Relaxed point defects in Zr5C3N2 (R-3m)

Each is one defect in a periodic cell, named by the atoms that it adds and removes. Nearby atoms may have rearranged, and its site needn't be the most stable one. Unless it was free, the lattice is the bulk crystal's, which may come from another functional.

One Zr vacancy (C27N18Zr44), relaxed in r2SCAN:
89
Lattice="4.9442 -8.5635 0 -9.8883 0 0 1.6481 -0.9515 -13.4844" pbc="T T T"
Zr -4.938 -6.659 -13.474
Zr 1.644 -6.658 -13.473
Zr -1.646 -0.957 -13.474
C -1.649 -8.564 -12.09
C 1.648 -8.562 -12.087
C 4.945 -8.564 -12.084
C -3.295 -5.709 -12.094
C 0 -5.709 -12.089
C 3.294 -5.71 -12.087
C -4.946 -2.854 -12.097
C -1.647 -2.855 -12.094
C 1.648 -2.854 -12.09
Zr -3.295 -7.613 -10.792
Zr -0.006 -7.615 -10.794
Zr 3.299 -7.613 -10.792
Zr -4.949 -4.757 -10.816
Zr -1.645 -4.759 -10.815
Zr 1.648 -4.751 -10.794
Zr -6.592 -1.903 -10.798
Zr -3.299 -1.899 -10.816
Zr 0.001 -1.903 -10.792
N -4.947 -6.659 -9.427
N -1.645 -6.658 -9.429
N 1.647 -6.66 -9.419
N -6.591 -3.809 -9.43
N -3.296 -3.806 -9.435
N -0.001 -3.81 -9.429
N -8.241 -0.951 -9.405
N -4.941 -0.951 -9.43
N -1.651 -0.95 -9.427
Zr 1.648 -8.57 -8.058
Zr -3.296 -5.705 -8.086
Zr -0.006 -5.706 -8.059
Zr 3.302 -5.706 -8.058
Zr -4.941 -2.857 -8.086
Zr -1.652 -2.856 -8.086
Zr -1.68 -8.582 -8.022
Zr 4.976 -8.582 -8.02
Zr 1.648 -2.817 -8.022
C -3.296 -7.527 -6.799
C -6.517 -1.946 -6.799
C -0.074 -1.945 -6.799
C -0.009 -7.617 -6.733
C 3.305 -7.617 -6.733
C -4.945 -4.758 -6.742
C -1.647 -4.758 -6.741
C 1.648 -4.747 -6.733
C -3.297 -1.902 -6.742
Zr -4.915 -6.713 -5.406
Zr -1.677 -6.711 -5.408
Zr 1.647 -6.66 -5.395
Zr -6.624 -3.754 -5.408
Zr -3.296 -3.806 -5.43
Zr 0.03 -3.755 -5.408
Zr -5.005 -0.95 -5.408
Zr -1.588 -0.95 -5.406
N 1.649 -8.562 -4.053
N -3.296 -5.725 -4.068
N 0 -5.709 -4.053
N 3.295 -5.71 -4.053
N -4.957 -2.847 -4.068
N -1.635 -2.846 -4.068
N -1.541 -8.502 -3.986
N 4.837 -8.502 -3.986
N 1.648 -2.978 -3.986
Zr -3.295 -7.647 -2.74
Zr 0.005 -7.61 -2.663
Zr 3.292 -7.61 -2.664
Zr -4.952 -4.763 -2.69
Zr -1.638 -4.763 -2.688
Zr 1.649 -4.763 -2.663
Zr -6.621 -1.887 -2.74
Zr -3.296 -1.894 -2.69
Zr 0.031 -1.887 -2.74
C -4.939 -6.659 -1.39
C -1.652 -6.658 -1.391
C 1.647 -6.66 -1.362
C -6.589 -3.803 -1.392
C -3.295 -3.807 -1.403
C -0.004 -3.804 -1.391
C -8.24 -0.952 -1.414
C -4.945 -0.956 -1.392
C -1.647 -0.956 -1.39
Zr -3.297 -5.714 -0.01
Zr -4.947 -2.853 -0.013
Zr -1.644 -2.851 -0.01
Zr 1.647 -2.85 -0.011
Zr -6.596 -0.002 -0.011
Zr 0.002 -0.001 -0.007

One N vacancy (C27N17Zr45), relaxed in r2SCAN:
89
Lattice="4.9442 -8.5635 0 -9.8883 0 0 1.6481 -0.9515 -13.4844" pbc="T T T"
Zr 1.647 -6.66 -13.479
Zr -3.295 -3.807 -13.477
Zr -8.24 -0.952 -13.464
C -1.65 -8.564 -12.084
C 1.648 -8.561 -12.093
C 4.946 -8.564 -12.084
C -3.297 -5.722 -12.09
C 0.004 -5.711 -12.093
C 3.294 -5.71 -12.093
C 1.648 -2.853 -12.084
C -4.956 -2.848 -12.091
C -1.637 -2.847 -12.09
Zr -0.007 -7.616 -10.808
Zr 3.304 -7.616 -10.809
Zr -3.296 -7.535 -10.837
Zr -4.953 -4.764 -10.79
Zr -1.638 -4.763 -10.792
Zr 1.648 -4.75 -10.808
Zr -6.523 -1.943 -10.836
Zr -3.295 -1.892 -10.79
Zr -0.067 -1.941 -10.837
N -4.943 -6.662 -9.43
N -1.649 -6.662 -9.43
N 1.647 -6.66 -9.43
N -6.593 -3.805 -9.43
N -3.294 -3.807 -9.422
N 0.001 -3.805 -9.43
N -4.945 -0.952 -9.43
N -1.646 -0.952 -9.43
Zr 1.647 -8.572 -8.083
Zr -3.296 -5.716 -8.069
Zr -0.007 -5.705 -8.08
Zr 3.303 -5.704 -8.083
Zr -4.952 -2.85 -8.068
Zr -1.642 -2.851 -8.069
Zr -1.582 -8.525 -8.038
Zr 4.876 -8.524 -8.039
Zr 1.648 -2.931 -8.038
C -3.296 -7.61 -6.744
C -0.009 -7.618 -6.744
C 3.305 -7.617 -6.743
C -4.941 -4.756 -6.74
C -1.653 -4.755 -6.741
C 1.649 -4.747 -6.744
C -6.591 -1.904 -6.744
C -3.296 -1.906 -6.74
C -0.002 -1.904 -6.744
Zr -4.939 -6.657 -5.412
Zr -1.652 -6.658 -5.411
Zr 1.648 -6.66 -5.43
Zr -6.588 -3.803 -5.413
Zr -3.295 -3.807 -5.422
Zr -0.005 -3.804 -5.411
Zr -8.239 -0.952 -5.439
Zr -4.944 -0.957 -5.413
Zr -1.649 -0.957 -5.412
N -1.649 -8.562 -4.059
N 1.649 -8.563 -4.052
N 4.943 -8.563 -4.054
N -3.297 -5.71 -4.056
N 0.002 -5.71 -4.054
N 3.296 -5.71 -4.052
N -4.944 -2.855 -4.055
N -1.648 -2.853 -4.056
N 1.646 -2.854 -4.059
Zr -3.298 -7.615 -2.677
Zr 0.001 -7.612 -2.677
Zr 3.296 -7.612 -2.678
Zr -4.945 -4.756 -2.677
Zr -1.649 -4.757 -2.679
Zr 1.648 -4.759 -2.677
Zr -6.592 -1.903 -2.675
Zr -3.298 -1.904 -2.677
Zr 0.002 -1.9 -2.677
C -4.944 -6.662 -1.395
C -1.649 -6.662 -1.395
C 1.649 -6.661 -1.396
C -6.592 -3.806 -1.396
C -3.298 -3.805 -1.395
C 0.001 -3.804 -1.395
C -8.24 -0.951 -1.398
C -4.944 -0.951 -1.396
C -1.647 -0.951 -1.395
Zr -1.643 -8.56 -0.005
Zr 1.644 -8.56 -0.005
Zr -3.29 -5.707 -0.005
Zr 3.29 -5.707 -0.005
Zr -1.646 -2.861 -0.005
Zr 1.647 -2.861 -0.005
